Relaxed structures from a DFT study of Sb on N's site in GaN (P63mc)

They can include metastable forms and reference structures, such as a clean host or a free molecule. Learned potentials proposed many of the starting structures, and made any amorphous part.

A periodic cell (Ga150N149Sb, charge +1, net moment 1 μB), relaxed in DD-r2SCAN (18.4% exact exchange):
300
Lattice="15.8551 0 0 -7.9275 13.7309 0 0 0 15.4707" pbc="T T T"
Ga -0.004 1.814 0
Ga 3.166 1.828 0.002
Ga 12.688 1.833 0.001
Ga -1.612 4.509 0.003
Ga 1.628 4.482 0.006
Ga 7.931 4.58 -0.001
Ga -3.163 7.328 0.013
Ga 3.177 7.303 0.011
Ga -4.828 10.081 0.003
Ga 4.843 10.074 0.003
Ga 7.931 10.072 0.001
Ga -6.358 12.821 0
Ga -0.015 12.832 0.011
Ga 6.35 12.82 0
Ga -3.232 12.901 0.006
Ga 3.218 12.89 0.003
Ga 0.048 6.926 0.171
Ga -1.905 10.312 0.172
Ga 1.974 10.297 0.194
N -0.003 1.824 1.944
N 3.165 1.828 1.946
N 6.339 1.834 1.942
N 9.514 1.834 1.942
N 12.684 1.827 1.943
N -1.591 4.562 1.948
N 4.757 4.573 1.942
N 7.928 4.578 1.943
N 11.099 4.576 1.942
N 6.345 7.323 1.942
N 9.513 7.325 1.942
N -4.772 10.073 1.948
N 4.763 10.068 1.946
N 7.924 10.072 1.943
N -6.35 12.816 1.944
N 3.173 12.823 1.946
N 6.34 12.814 1.943
N 1.591 4.557 1.952
N -3.167 7.326 1.958
N 3.169 7.319 1.956
N 1.634 10.098 2.042
N -3.185 12.831 1.952
N -0.005 12.817 1.956
N 0.004 7.248 2.057
N -1.648 10.111 2.057
Ga 1.582 0.914 2.583
Ga 4.751 0.929 2.588
Ga 7.925 0.931 2.578
Ga 11.099 0.927 2.585
Ga 14.268 0.913 2.582
Ga -0.001 3.649 2.585
Ga 3.18 3.651 2.588
Ga 6.345 3.664 2.579
Ga 9.512 3.665 2.579
Ga 12.676 3.653 2.585
Ga -1.617 6.376 2.632
Ga 1.62 6.37 2.639
Ga 4.768 6.399 2.578
Ga 7.93 6.406 2.579
Ga 11.092 6.404 2.578
Ga -3.214 9.143 2.632
Ga -0.015 9.146 2.56
Ga 3.211 9.129 2.636
Ga 6.352 9.149 2.585
Ga 9.501 9.151 2.585
Ga -4.768 11.906 2.585
Ga -1.601 11.95 2.64
Ga 1.583 11.948 2.636
Ga 4.76 11.903 2.584
Ga 7.924 11.9 2.582
N 1.584 0.915 4.525
N 4.755 0.922 4.527
N 7.927 0.925 4.52
N 11.097 0.919 4.524
N 14.267 0.914 4.524
N -0.001 3.656 4.525
N 3.176 3.658 4.527
N 6.343 3.663 4.522
N 9.512 3.663 4.522
N 12.679 3.658 4.524
N 4.764 6.403 4.52
N 7.928 6.407 4.522
N 11.091 6.404 4.52
N -0.002 9.153 4.511
N 6.344 9.152 4.524
N 9.507 9.152 4.524
N -4.762 11.902 4.525
N 4.756 11.9 4.523
N 7.925 11.899 4.524
N -1.599 6.397 4.557
N 1.599 6.395 4.562
N -3.188 9.148 4.557
N 3.182 9.147 4.556
N -1.59 11.919 4.562
N 1.585 11.914 4.556
Ga -0.002 1.826 5.16
Ga 3.168 1.83 5.162
Ga 6.341 1.836 5.16
Ga 9.512 1.836 5.16
Ga 12.683 1.83 5.161
Ga -1.589 4.56 5.166
Ga 1.587 4.558 5.168
Ga 4.76 4.574 5.16
Ga 7.928 4.578 5.158
Ga 11.095 4.576 5.16
Ga -3.188 7.314 5.17
Ga -0.001 7.319 5.154
Ga 3.188 7.311 5.172
Ga 6.346 7.32 5.16
Ga 9.51 7.322 5.16
Ga -4.773 10.076 5.166
Ga -1.59 10.071 5.154
Ga 1.583 10.068 5.156
Ga 4.77 10.075 5.166
Ga 7.926 10.07 5.161
Ga -6.348 12.817 5.16
Ga -3.187 12.827 5.168
Ga -0.003 12.837 5.172
Ga 3.182 12.825 5.166
Ga 6.343 12.816 5.16
N -0.002 1.827 7.101
N 3.169 1.83 7.103
N 6.341 1.833 7.103
N 9.513 1.833 7.102
N 12.684 1.83 7.102
N -1.587 4.563 7.101
N 1.586 4.562 7.102
N 4.758 4.576 7.103
N 7.928 4.577 7.101
N 11.097 4.576 7.102
N -3.183 7.316 7.099
N 0 7.319 7.101
N 3.184 7.315 7.1
N 6.344 7.322 7.102
N 9.512 7.323 7.102
N -4.77 10.076 7.101
N -1.589 10.072 7.101
N 1.588 10.071 7.102
N 4.768 10.075 7.1
N 7.926 10.07 7.102
N -6.347 12.817 7.101
N -3.185 12.824 7.102
N -0.001 12.831 7.1
N 3.181 12.823 7.1
N 6.343 12.816 7.101
Ga 1.583 0.915 7.735
Ga 4.755 0.921 7.737
Ga 7.927 0.926 7.741
Ga 11.099 0.921 7.737
Ga 14.269 0.915 7.735
Ga -0.001 3.654 7.737
Ga 3.175 3.657 7.737
Ga 6.343 3.663 7.737
Ga 9.512 3.663 7.737
Ga 12.68 3.658 7.737
Ga -1.6 6.395 7.707
Ga 1.599 6.395 7.706
Ga 4.765 6.403 7.741
Ga 7.928 6.407 7.737
Ga 11.091 6.404 7.741
Ga -3.189 9.149 7.707
Ga 3.188 9.147 7.707
Ga -0.002 9.153 7.719
Ga 6.347 9.152 7.737
Ga 9.508 9.152 7.737
Ga -4.764 11.904 7.737
Ga -1.591 11.919 7.707
Ga 1.588 11.918 7.707
Ga 4.761 11.903 7.737
Ga 7.926 11.901 7.735
N -1.611 6.388 9.642
N 1.612 6.387 9.641
N -3.201 9.143 9.642
N 3.201 9.141 9.642
N -1.591 11.934 9.641
N 1.589 11.934 9.642
N 1.584 0.915 9.678
N 4.756 0.923 9.679
N 7.927 0.922 9.684
N 11.099 0.922 9.679
N 14.269 0.914 9.679
N -0.001 3.658 9.679
N 3.177 3.658 9.679
N 6.344 3.663 9.68
N 9.513 3.664 9.68
N 12.679 3.658 9.679
N 4.762 6.405 9.684
N 7.929 6.407 9.68
N 11.096 6.407 9.684
N -0.001 9.154 9.683
N 6.348 9.151 9.679
N 9.508 9.152 9.68
N -4.76 11.902 9.679
N 4.757 11.901 9.68
N 7.926 11.901 9.679
Ga 0.001 7.257 10.2
Ga -1.643 10.104 10.201
Ga 1.641 10.102 10.195
Ga -0.001 1.828 10.312
Ga 3.168 1.83 10.309
Ga 6.341 1.835 10.314
Ga 9.513 1.836 10.313
Ga 12.685 1.831 10.31
Ga -1.59 4.567 10.306
Ga 1.591 4.565 10.305
Ga 4.759 4.575 10.314
Ga 7.928 4.578 10.313
Ga 11.097 4.577 10.314
Ga -3.172 7.323 10.303
Ga 3.174 7.319 10.302
Ga 6.346 7.321 10.313
Ga 9.512 7.322 10.314
Ga -4.768 10.071 10.306
Ga 4.768 10.069 10.305
Ga 7.928 10.071 10.31
Ga -6.345 12.817 10.312
Ga -3.179 12.827 10.305
Ga -0.002 12.821 10.302
Ga 3.176 12.826 10.305
Ga 6.343 12.817 10.311
N 0.005 7.244 12.124
N -1.651 10.114 12.124
N 1.657 10.111 12.121
N 1.589 4.563 12.25
N -3.181 12.826 12.25
N -0.002 1.826 12.256
N 3.167 1.829 12.251
N 6.343 1.832 12.259
N 9.511 1.834 12.258
N 12.686 1.831 12.253
N -1.586 4.568 12.253
N 4.758 4.578 12.259
N 7.929 4.578 12.256
N 11.1 4.582 12.259
N -3.158 7.331 12.26
N 3.164 7.326 12.259
N 6.343 7.321 12.258
N 9.517 7.323 12.259
N -4.765 10.074 12.253
N 4.766 10.071 12.253
N 7.928 10.072 12.253
N -6.347 12.817 12.256
N -0.001 12.809 12.259
N 3.177 12.824 12.253
N 6.342 12.816 12.257
Ga 0.004 9.156 12.354
Ga 1.584 0.915 12.887
Ga 4.753 0.924 12.883
Ga 7.927 0.916 12.891
Ga 11.1 0.925 12.879
Ga 14.269 0.915 12.887
Ga 0.001 3.654 12.886
Ga 3.176 3.654 12.883
Ga 6.345 3.664 12.89
Ga 9.513 3.666 12.89
Ga 12.681 3.659 12.882
Ga -1.573 6.399 12.871
Ga 1.581 6.391 12.876
Ga 4.756 6.408 12.891
Ga 7.931 6.406 12.89
Ga 11.106 6.412 12.892
Ga -3.172 9.169 12.871
Ga 3.174 9.162 12.862
Ga 6.35 9.151 12.879
Ga 9.509 9.154 12.882
Ga -4.762 11.906 12.886
Ga -1.602 11.906 12.876
Ga 1.594 11.9 12.862
Ga 4.76 11.902 12.883
Ga 7.926 11.9 12.887
N 1.583 0.914 14.835
N 7.93 0.923 14.838
N 11.103 0.948 14.826
N 14.265 0.912 14.834
N 4.745 0.959 14.826
N 0.001 3.642 14.838
N 3.203 3.631 14.826
N 12.665 3.645 14.828
N 6.351 3.668 14.834
N 9.514 3.67 14.834
N -1.606 6.338 14.837
N 1.653 6.284 14.834
N 4.763 6.408 14.838
N 7.934 6.406 14.834
N 11.11 6.415 14.84
Sb -0.008 9.15 14.751
N 6.371 9.142 14.826
N 9.49 9.147 14.828
N -3.239 9.172 14.837
N 3.245 9.156 14.833
N -4.773 11.911 14.838
N 4.761 11.903 14.838
N 7.922 11.898 14.834
N -1.659 12.022 14.834
N 1.625 11.967 14.832
Ga 6.342 1.842 15.467
Ga 9.51 1.845 15.469
Ga 4.766 4.572 15.467
Ga 11.096 4.581 15.468
Ga 6.352 7.314 15.469
Ga 9.515 7.32 15.468

A periodic cell (Ga150N149Sb), relaxed in DD-r2SCAN (18.4% exact exchange):
300
Lattice="15.8551 0 0 -7.9275 13.7309 0 0 0 15.4707" pbc="T T T"
Ga -0.001 1.816 0.001
Ga 3.167 1.829 0.003
Ga 12.686 1.829 0.003
Ga -1.623 4.496 0.004
Ga 1.622 4.496 0.004
Ga 7.927 4.577 -0.001
Ga -3.168 7.325 0.003
Ga 3.167 7.325 0.003
Ga -4.846 10.078 0.004
Ga 4.845 10.078 0.004
Ga 7.927 10.073 0.003
Ga -6.355 12.823 0.001
Ga -0.001 12.811 0.003
Ga 6.354 12.823 0.001
Ga -3.223 12.889 0.004
Ga 3.222 12.889 0.004
Ga -0.001 6.946 0.142
Ga -1.913 10.258 0.142
Ga 1.911 10.258 0.142
N -0.001 1.825 1.946
N 3.167 1.829 1.947
N 6.339 1.833 1.943
N 9.515 1.833 1.943
N 12.687 1.829 1.947
N 4.757 4.574 1.943
N 7.927 4.577 1.944
N 11.097 4.574 1.943
N 6.344 7.324 1.943
N 9.509 7.324 1.943
N 7.927 10.073 1.947
N -6.348 12.818 1.946
N 6.346 12.818 1.946
N -1.593 4.557 1.952
N 1.592 4.557 1.952
N -3.171 7.324 1.954
N 3.17 7.324 1.954
N -4.778 10.073 1.952
N 4.777 10.073 1.952
N -3.185 12.832 1.952
N -0.001 12.815 1.954
N 3.184 12.832 1.952
N -0.001 7.245 2.05
N -1.654 10.108 2.05
N 1.652 10.108 2.05
Ga -0.001 9.154 2.533
Ga 1.584 0.915 2.583
Ga 4.753 0.927 2.586
Ga 7.927 0.923 2.574
Ga 11.101 0.927 2.586
Ga 14.27 0.915 2.583
Ga -0.001 3.653 2.583
Ga 3.179 3.653 2.586
Ga 6.343 3.663 2.578
Ga 9.511 3.663 2.578
Ga 12.675 3.653 2.586
Ga -1.615 6.378 2.624
Ga 1.614 6.378 2.624
Ga 4.763 6.404 2.574
Ga 7.927 6.406 2.578
Ga 11.091 6.404 2.574
Ga -3.212 9.144 2.624
Ga 3.21 9.144 2.624
Ga 6.353 9.151 2.586
Ga 9.501 9.151 2.586
Ga -4.765 11.905 2.583
Ga -1.597 11.94 2.624
Ga 1.596 11.94 2.624
Ga 4.764 11.905 2.583
Ga 7.927 11.902 2.583
N 1.585 0.916 4.526
N 4.756 0.922 4.527
N 7.927 0.926 4.518
N 11.098 0.922 4.527
N 14.269 0.916 4.526
N -0.001 3.657 4.525
N 3.176 3.658 4.527
N 6.343 3.662 4.522
N 9.511 3.662 4.522
N 12.678 3.658 4.527
N 4.765 6.403 4.518
N 7.927 6.406 4.522
N 11.089 6.403 4.518
N -0.001 9.154 4.5
N 6.347 9.151 4.527
N 9.507 9.151 4.527
N -4.761 11.902 4.525
N 4.76 11.902 4.525
N 7.927 11.9 4.526
N -1.601 6.396 4.554
N 1.6 6.396 4.554
N -3.189 9.147 4.554
N 3.188 9.147 4.554
N -1.589 11.919 4.554
N 1.587 11.919 4.554
Ga -0.001 7.323 5.142
Ga -1.586 10.07 5.142
Ga 1.585 10.07 5.142
Ga -0.001 1.828 5.16
Ga 3.17 1.831 5.162
Ga 6.342 1.835 5.159
Ga 9.512 1.835 5.159
Ga 12.684 1.831 5.162
Ga -1.589 4.562 5.164
Ga 1.587 4.562 5.164
Ga 4.76 4.576 5.159
Ga 7.927 4.577 5.157
Ga 11.094 4.576 5.159
Ga -3.188 7.314 5.165
Ga 3.187 7.314 5.165
Ga 6.345 7.321 5.159
Ga 9.509 7.321 5.159
Ga -4.771 10.075 5.164
Ga 4.77 10.075 5.164
Ga 7.927 10.07 5.162
Ga -6.345 12.817 5.16
Ga -3.183 12.825 5.164
Ga -0.001 12.835 5.165
Ga 3.182 12.825 5.164
Ga 6.344 12.817 5.16
N -0.001 1.828 7.102
N 3.169 1.83 7.103
N 6.341 1.833 7.103
N 9.512 1.833 7.103
N 12.684 1.83 7.103
N -1.587 4.563 7.099
N 1.586 4.563 7.099
N 4.758 4.576 7.103
N 7.927 4.577 7.102
N 11.096 4.576 7.103
N -3.185 7.316 7.096
N -0.001 7.319 7.092
N 3.184 7.316 7.096
N 6.343 7.322 7.103
N 9.511 7.322 7.103
N -4.77 10.076 7.099
N -1.59 10.072 7.092
N 1.589 10.072 7.092
N 4.769 10.076 7.099
N 7.927 10.071 7.103
N -6.345 12.817 7.102
N -3.184 12.824 7.099
N -0.001 12.831 7.096
N 3.182 12.824 7.099
N 6.344 12.817 7.102
Ga 1.584 0.915 7.736
Ga 4.755 0.92 7.737
Ga 7.927 0.923 7.741
Ga 11.099 0.92 7.737
Ga 14.27 0.915 7.736
Ga -0.001 3.656 7.737
Ga 3.174 3.659 7.737
Ga 6.342 3.662 7.738
Ga 9.511 3.662 7.738
Ga 12.68 3.659 7.737
Ga -1.598 6.398 7.704
Ga 1.597 6.398 7.704
Ga 4.762 6.404 7.741
Ga 7.927 6.407 7.738
Ga 11.092 6.404 7.741
Ga -3.187 9.149 7.704
Ga 3.185 9.149 7.704
Ga -0.001 9.154 7.711
Ga 6.345 9.152 7.737
Ga 9.508 9.152 7.737
Ga -4.762 11.903 7.737
Ga -1.589 11.916 7.704
Ga 1.588 11.916 7.704
Ga 4.761 11.903 7.737
Ga 7.927 11.901 7.736
N -1.612 6.388 9.638
N 1.61 6.388 9.638
N -3.201 9.142 9.638
N 3.2 9.142 9.638
N -1.59 11.932 9.638
N 1.589 11.932 9.638
N 1.584 0.915 9.679
N 4.756 0.922 9.679
N 7.927 0.92 9.684
N 11.098 0.922 9.679
N 14.27 0.915 9.679
N -0.001 3.659 9.678
N 3.175 3.658 9.679
N 6.342 3.662 9.681
N 9.511 3.662 9.681
N 12.678 3.658 9.679
N 4.76 6.406 9.684
N 7.927 6.407 9.681
N 11.094 6.406 9.684
N -0.001 9.154 9.668
N 6.347 9.151 9.679
N 9.507 9.151 9.679
N -4.759 11.901 9.678
N 4.758 11.901 9.678
N 7.927 11.901 9.679
Ga -0.001 7.264 10.204
Ga -1.638 10.099 10.204
Ga 1.636 10.099 10.204
Ga -0.001 1.829 10.313
Ga 3.169 1.83 10.311
Ga 6.342 1.833 10.316
Ga 9.512 1.833 10.316
Ga 12.685 1.83 10.311
Ga -1.59 4.57 10.307
Ga 1.589 4.57 10.307
Ga 4.758 4.576 10.316
Ga 7.927 4.577 10.315
Ga 11.096 4.576 10.316
Ga -3.172 7.323 10.305
Ga 3.17 7.323 10.305
Ga 6.343 7.322 10.316
Ga 9.511 7.322 10.316
Ga -4.766 10.069 10.307
Ga 4.764 10.069 10.307
Ga 7.927 10.071 10.311
Ga -6.344 12.816 10.313
Ga -3.176 12.823 10.307
Ga -0.001 12.816 10.305
Ga 3.175 12.823 10.307
Ga 6.343 12.816 10.313
N -0.001 7.241 12.118
N -1.658 10.111 12.118
N 1.656 10.111 12.118
N -1.589 4.565 12.25
N 1.588 4.565 12.25
N -4.769 10.073 12.25
N 4.768 10.073 12.25
N -3.181 12.824 12.25
N 3.179 12.824 12.25
N -0.001 1.827 12.256
N 3.168 1.829 12.252
N 6.343 1.831 12.259
N 9.511 1.831 12.259
N 12.686 1.829 12.252
N 4.757 4.579 12.259
N 7.927 4.577 12.257
N 11.097 4.579 12.259
N -3.162 7.329 12.258
N 3.161 7.329 12.258
N 6.34 7.322 12.259
N 9.514 7.322 12.259
N 7.927 10.073 12.252
N -6.346 12.817 12.256
N -0.001 12.805 12.258
N 6.345 12.817 12.256
Ga -0.001 9.154 12.404
Ga 1.585 0.915 12.889
Ga 4.753 0.92 12.885
Ga 7.927 0.909 12.895
Ga 11.101 0.92 12.885
Ga 14.269 0.915 12.889
Ga -0.001 3.657 12.888
Ga 3.173 3.657 12.885
Ga 6.343 3.662 12.892
Ga 9.511 3.662 12.892
Ga 12.68 3.657 12.885
Ga -1.575 6.399 12.882
Ga 1.574 6.399 12.882
Ga 4.75 6.411 12.894
Ga 7.927 6.406 12.892
Ga 11.104 6.411 12.894
Ga -3.174 9.168 12.882
Ga 3.172 9.168 12.882
Ga 6.347 9.154 12.885
Ga 9.507 9.154 12.885
Ga -4.761 11.902 12.888
Ga -1.599 11.895 12.882
Ga 1.598 11.895 12.882
Ga 4.76 11.902 12.888
Ga 7.927 11.9 12.889
N 1.584 0.915 14.835
N 7.927 0.918 14.84
N 14.269 0.915 14.835
N 4.744 0.954 14.828
N 11.11 0.954 14.828
N -0.001 3.639 14.839
N 3.198 3.632 14.828
N 12.656 3.632 14.828
N 6.346 3.664 14.836
N 9.508 3.664 14.836
N -1.642 6.292 14.835
N 1.64 6.292 14.835
N 4.758 6.407 14.84
N 7.927 6.402 14.836
N 11.096 6.407 14.84
N 6.381 9.145 14.828
N 9.473 9.145 14.828
N -3.3 9.164 14.835
Sb -0.001 9.154 14.776
N 3.298 9.164 14.835
N -4.777 11.911 14.839
N 4.775 11.911 14.839
N 7.927 11.901 14.835
N -1.659 12.006 14.835
N 1.657 12.006 14.835
Ga 6.343 1.836 15.467
Ga 9.511 1.836 15.467
Ga 4.761 4.576 15.467
Ga 11.092 4.576 15.467
Ga 6.345 7.319 15.467
Ga 9.508 7.319 15.467

A periodic cell (Ga150N149Sb, charge +2, net moment 2 μB), relaxed in r2SCAN:
300
Lattice="15.919 0 0 -7.9595 13.7863 0 0 0 15.5531" pbc="T T T"
Ga -0.001 1.823 0.002
Ga 3.179 1.836 0.003
Ga 6.371 1.849 0
Ga 9.546 1.849 0
Ga 12.739 1.836 0.003
Ga -1.626 4.513 0.008
Ga 1.625 4.513 0.008
Ga 4.787 4.594 0
Ga 7.959 4.596 0
Ga 11.131 4.594 0
Ga -3.2 7.344 0.021
Ga 3.198 7.344 0.021
Ga 6.374 7.344 0
Ga 9.543 7.344 0
Ga -4.865 10.122 0.008
Ga 4.863 10.122 0.008
Ga 7.959 10.115 0.003
Ga -6.382 12.875 0.002
Ga -3.239 12.938 0.008
Ga -0.001 12.885 0.021
Ga 3.237 12.938 0.008
Ga 6.38 12.875 0.002
Ga -0.001 6.909 0.209
Ga -1.978 10.332 0.209
Ga 1.976 10.332 0.21
N -0.001 1.836 1.952
N 3.18 1.837 1.951
N 6.365 1.84 1.951
N 9.552 1.84 1.951
N 12.737 1.837 1.951
N -1.597 4.586 1.956
N 1.595 4.586 1.956
N 4.775 4.593 1.951
N 7.959 4.596 1.952
N 11.142 4.593 1.951
N -3.184 7.353 1.968
N 3.183 7.353 1.968
N 6.369 7.353 1.951
N 9.549 7.353 1.951
N -4.786 10.111 1.956
N 4.785 10.111 1.956
N 7.959 10.113 1.951
N -6.371 12.869 1.952
N -3.19 12.875 1.956
N -0.001 12.867 1.968
N 3.189 12.875 1.956
N 6.369 12.869 1.952
N -0.001 7.288 2.066
N -1.648 10.142 2.066
N 1.647 10.142 2.066
Ga 1.59 0.918 2.598
Ga 4.773 0.933 2.602
Ga 7.959 0.937 2.598
Ga 11.145 0.933 2.602
Ga 14.328 0.918 2.598
Ga -0.001 3.666 2.603
Ga 3.194 3.667 2.602
Ga 6.37 3.678 2.596
Ga 9.548 3.678 2.596
Ga 12.724 3.667 2.602
Ga 4.79 6.425 2.598
Ga 7.959 6.43 2.596
Ga 11.127 6.425 2.598
Ga -0.001 9.191 2.594
Ga 6.38 9.186 2.602
Ga 9.537 9.186 2.602
Ga 7.959 11.95 2.598
Ga -4.786 11.954 2.603
Ga 4.784 11.954 2.603
Ga -1.636 6.401 2.66
Ga 1.634 6.401 2.66
Ga -3.234 9.17 2.66
Ga 3.233 9.17 2.66
Ga -1.599 12.002 2.66
Ga 1.598 12.002 2.66
N 1.592 0.919 4.546
N 4.775 0.924 4.547
N 7.959 0.928 4.544
N 11.143 0.924 4.547
N 14.326 0.919 4.546
N -0.001 3.673 4.547
N 3.187 3.674 4.547
N 6.368 3.677 4.545
N 9.55 3.677 4.545
N 12.731 3.674 4.547
N 4.783 6.429 4.544
N 7.959 6.433 4.545
N 11.135 6.429 4.544
N -0.001 9.191 4.541
N 6.371 9.189 4.547
N 9.547 9.189 4.547
N -4.779 11.95 4.547
N 4.778 11.95 4.547
N 7.959 11.948 4.546
N -1.605 6.425 4.585
N 1.603 6.425 4.585
N -3.198 9.185 4.585
N 3.197 9.185 4.585
N -1.594 11.963 4.585
N 1.593 11.963 4.585
Ga -0.001 1.833 5.189
Ga 3.182 1.837 5.19
Ga 6.366 1.844 5.19
Ga 9.551 1.844 5.19
Ga 12.736 1.837 5.19
Ga -1.595 4.576 5.198
Ga 1.594 4.576 5.198
Ga 4.779 4.592 5.19
Ga 7.959 4.596 5.187
Ga 11.138 4.592 5.19
Ga -3.205 7.341 5.205
Ga -0.001 7.349 5.192
Ga 3.203 7.341 5.205
Ga 6.372 7.351 5.19
Ga 9.546 7.351 5.19
Ga -4.794 10.117 5.198
Ga -1.596 10.112 5.192
Ga 1.594 10.112 5.192
Ga 4.793 10.117 5.198
Ga 7.959 10.112 5.19
Ga -6.373 12.87 5.189
Ga -3.2 12.879 5.198
Ga -0.001 12.89 5.205
Ga 3.199 12.879 5.198
Ga 6.371 12.87 5.189
N -0.001 1.835 7.138
N 3.182 1.838 7.139
N 6.366 1.84 7.14
N 9.551 1.84 7.14
N 12.736 1.838 7.139
N -1.593 4.581 7.139
N 1.592 4.581 7.139
N 4.776 4.594 7.14
N 7.959 4.596 7.138
N 11.141 4.594 7.14
N -3.198 7.345 7.139
N -0.001 7.349 7.144
N 3.196 7.345 7.14
N 6.369 7.352 7.14
N 9.549 7.352 7.14
N -4.789 10.117 7.139
N -1.596 10.112 7.144
N 1.594 10.112 7.144
N 4.788 10.117 7.139
N 7.959 10.111 7.139
N -6.371 12.869 7.138
N -3.197 12.875 7.139
N -0.001 12.882 7.139
N 3.195 12.875 7.139
N 6.37 12.869 7.138
Ga 1.59 0.919 7.777
Ga 4.774 0.926 7.779
Ga 7.959 0.931 7.783
Ga 11.144 0.926 7.779
Ga 14.327 0.919 7.777
Ga -0.001 3.668 7.779
Ga 3.188 3.672 7.779
Ga 6.369 3.677 7.778
Ga 9.549 3.677 7.778
Ga 12.73 3.672 7.779
Ga -1.608 6.42 7.75
Ga 1.607 6.42 7.75
Ga 4.785 6.428 7.783
Ga 7.959 6.432 7.778
Ga 11.133 6.428 7.783
Ga -3.204 9.185 7.75
Ga -0.001 9.191 7.764
Ga 3.203 9.185 7.75
Ga 6.373 9.189 7.779
Ga 9.544 9.189 7.779
Ga 7.959 11.949 7.777
Ga -4.784 11.952 7.779
Ga -1.597 11.969 7.75
Ga 1.596 11.968 7.75
Ga 4.782 11.952 7.779
N 1.591 0.919 9.729
N 4.774 0.926 9.73
N 7.959 0.925 9.735
N 11.143 0.926 9.73
N 14.327 0.919 9.729
N -0.001 3.674 9.731
N 3.189 3.672 9.73
N 6.368 3.677 9.73
N 9.549 3.677 9.73
N 12.729 3.672 9.73
N -1.62 6.412 9.695
N 1.619 6.412 9.695
N 4.78 6.431 9.735
N 7.959 6.432 9.73
N 11.137 6.431 9.735
N -3.217 9.178 9.695
N -0.001 9.191 9.743
N 3.215 9.178 9.695
N 6.373 9.188 9.73
N 9.544 9.188 9.73
N -4.779 11.95 9.731
N 4.777 11.95 9.731
N 7.959 11.949 9.729
N -1.598 11.983 9.695
N 1.596 11.983 9.695
Ga -0.001 7.282 10.248
Ga -1.654 10.146 10.248
Ga 1.653 10.146 10.248
Ga -0.001 1.834 10.366
Ga 3.181 1.837 10.364
Ga 6.367 1.843 10.367
Ga 9.551 1.843 10.367
Ga 12.736 1.837 10.364
Ga -1.599 4.582 10.359
Ga 1.597 4.582 10.359
Ga 4.779 4.593 10.367
Ga 7.959 4.596 10.367
Ga 11.139 4.593 10.367
Ga -3.191 7.349 10.354
Ga 3.189 7.349 10.354
Ga 6.371 7.35 10.367
Ga 9.547 7.35 10.367
Ga -4.791 10.112 10.359
Ga 4.79 10.112 10.359
Ga 7.959 10.112 10.364
Ga -6.372 12.869 10.366
Ga -3.194 12.879 10.359
Ga -0.001 12.874 10.354
Ga 3.192 12.879 10.359
Ga 6.37 12.869 10.366
N -0.001 7.272 12.189
N -1.663 10.15 12.188
N 1.661 10.15 12.189
N -0.001 1.835 12.321
N 3.181 1.837 12.317
N 6.369 1.838 12.323
N 9.549 1.838 12.323
N 12.737 1.837 12.317
N -1.595 4.585 12.317
N 1.594 4.585 12.317
N 4.776 4.597 12.323
N 7.959 4.596 12.32
N 11.142 4.597 12.323
N -3.177 7.357 12.323
N 3.175 7.357 12.323
N 6.366 7.351 12.323
N 9.552 7.351 12.323
N -4.787 10.113 12.317
N 4.785 10.113 12.317
N 7.959 10.113 12.317
N -6.371 12.869 12.321
N -3.192 12.875 12.317
N -0.001 12.858 12.323
N 3.191 12.875 12.317
N 6.369 12.869 12.321
Ga -0.001 9.191 12.385
Ga 4.774 0.928 12.946
Ga 11.144 0.928 12.946
Ga 3.19 3.671 12.946
Ga 12.728 3.671 12.946
Ga -1.589 6.421 12.926
Ga 1.587 6.421 12.926
Ga -3.194 9.201 12.926
Ga 3.192 9.201 12.926
Ga 6.375 9.188 12.946
Ga 9.542 9.188 12.946
Ga -1.606 11.951 12.926
Ga 1.604 11.951 12.926
Ga 1.591 0.919 12.955
Ga 7.959 0.92 12.957
Ga 14.327 0.919 12.955
Ga -0.001 3.668 12.951
Ga 6.37 3.678 12.957
Ga 9.548 3.678 12.957
Ga 4.776 6.433 12.957
Ga 7.959 6.43 12.957
Ga 11.142 6.433 12.957
Ga 7.959 11.948 12.955
Ga -4.783 11.952 12.951
Ga 4.782 11.952 12.951
Sb -0.001 9.191 14.807
N 1.592 0.92 14.911
N 4.772 0.947 14.903
N 7.959 0.918 14.915
N 11.145 0.947 14.903
N 14.325 0.92 14.911
N -0.001 3.667 14.915
N 3.206 3.66 14.903
N 6.371 3.679 14.911
N 9.546 3.679 14.911
N 12.711 3.66 14.903
N -1.624 6.372 14.91
N 1.623 6.372 14.91
N 4.774 6.434 14.915
N 7.959 6.429 14.911
N 11.144 6.435 14.915
N -3.254 9.194 14.91
N 3.253 9.194 14.91
N 6.393 9.179 14.903
N 9.525 9.179 14.903
N 7.959 11.947 14.911
N -4.785 11.953 14.915
N -1.63 12.007 14.91
N 1.629 12.007 14.91
N 4.784 11.953 14.915
